Relaxed point defects in AlAs2O6 (P63)

Each is one defect in a periodic cell, named by the atoms that it adds and removes. Nearby atoms may have rearranged, and its site needn't be the most stable one. Unless it was free, the lattice is the bulk crystal's, which may come from another functional.

One O vacancy (Al12As24O71), relaxed in r2SCAN:
107
Lattice="8.3664 0 -7.3936 -4.1832 7.2455 -7.3936 8.3664 14.4909 -7.3936" pbc="T T T"
O 12.971 18.445 -18.966
Al 12.54 16.888 -18.073
O 9.953 19.69 -18.076
O 7.904 17.816 -18.038
O 9.801 14.799 -16.765
O 7.949 13.077 -16.668
As 11.368 14.116 -16.66
O 12.312 15.525 -16.668
O 7.37 15.553 -16.69
O 11.443 17.798 -16.663
As 6.555 12.088 -16.629
As 7.196 17.256 -16.645
As 8.405 14.499 -15.675
Al 12.498 16.945 -15.251
O 7.943 17.798 -15.262
O 5.708 12.425 -15.244
O 11.455 13.267 -15.235
O 6.737 9.225 -14.355
Al 12.574 12.095 -14.379
O 10.942 16.558 -14.361
O 8.823 11.167 -14.319
Al 4.169 11.998 -14.345
O 5.243 15.725 -14.331
O 13.6 15.81 -14.348
O 4.629 18.468 -14.337
O 2.891 7.196 -13.084
O 5.22 6.25 -12.964
O 5.174 11.023 -12.955
O 13.652 11.193 -12.974
O 2.819 11.541 -12.963
O 11.268 11.634 -12.977
O 4.427 13.39 -12.955
O 9.392 13.442 -13.01
O 12.91 13.488 -12.964
O 6.939 14.115 -13.044
As 5.373 14.802 -12.959
As 13.784 14.933 -12.957
O 8.738 15.912 -12.969
O 7.031 18.851 -12.959
As 5.831 9.396 -12.935
As 9.567 11.737 -12.949
As 10.139 16.896 -12.948
As 5.346 19.01 -12.943
As 4.295 7.423 -12.002
As 8.341 14.466 -11.981
O 9.525 8.499 -11.555
O 1.128 8.564 -11.556
O 6.878 9.271 -11.614
Al 4.22 11.986 -11.556
Al 12.576 12.086 -11.561
O 5.281 15.721 -11.575
O 2.626 16.503 -11.586
O 8.892 11.202 -11.533
O 7.269 6.007 -10.656
Al 8.374 9.649 -10.684
O 3.726 10.451 -10.675
O 5.791 12.384 -10.681
O 11.503 13.277 -10.687
O 9.913 5.189 -10.633
Al -0.007 9.694 -10.649
O 3.157 13.162 -10.613
O 9.795 14.856 -9.393
As 7.158 2.738 -9.267
O 5.475 2.918 -9.272
As 2.394 4.861 -9.276
O 3.8 5.837 -9.35
As -1.194 6.904 -9.287
O 5.613 7.607 -9.301
O -0.219 8.287 -9.26
O 3.138 8.275 -9.252
As 2.991 9.983 -9.254
O 1.311 10.177 -9.257
O 7.302 10.541 -9.256
As 6.6 12.083 -9.266
O 8.004 13.07 -9.276
O 7.317 15.52 -9.335
As 7.17 6.88 -9.247
O 8.154 8.259 -9.25
O 9.691 10.147 -9.239
O -1.098 10.547 -9.245
As 4.2 7.217 -8.268
As 8.407 14.526 -8.318
O 7.905 3.216 -7.861
O 1.544 5.252 -7.902
O 7.248 5.924 -7.887
O -1.134 5.98 -7.905
O 3.765 10.569 -7.906
O 5.748 12.492 -7.899
Al -0.066 9.643 -7.81
Al 8.369 9.663 -7.848
O 4.581 3.995 -6.955
Al -0.003 4.852 -6.979
O 6.799 9.298 -6.966
O 1.068 8.498 -6.943
O 1.068 3.95 -5.56
As 5.326 4.513 -5.56
O 0.215 6.221 -5.57
O 5.225 6.224 -5.573
O 2.754 6.872 -5.637
As 1.203 7.6 -5.558
O 4.556 8.676 -5.616
As 5.969 9.641 -5.573
As 4.151 7.262 -4.579
O 2.642 2.029 -4.189
O 4.57 3.986 -4.177
Al -0.008 4.837 -4.15
O -0.481 3.307 -3.25
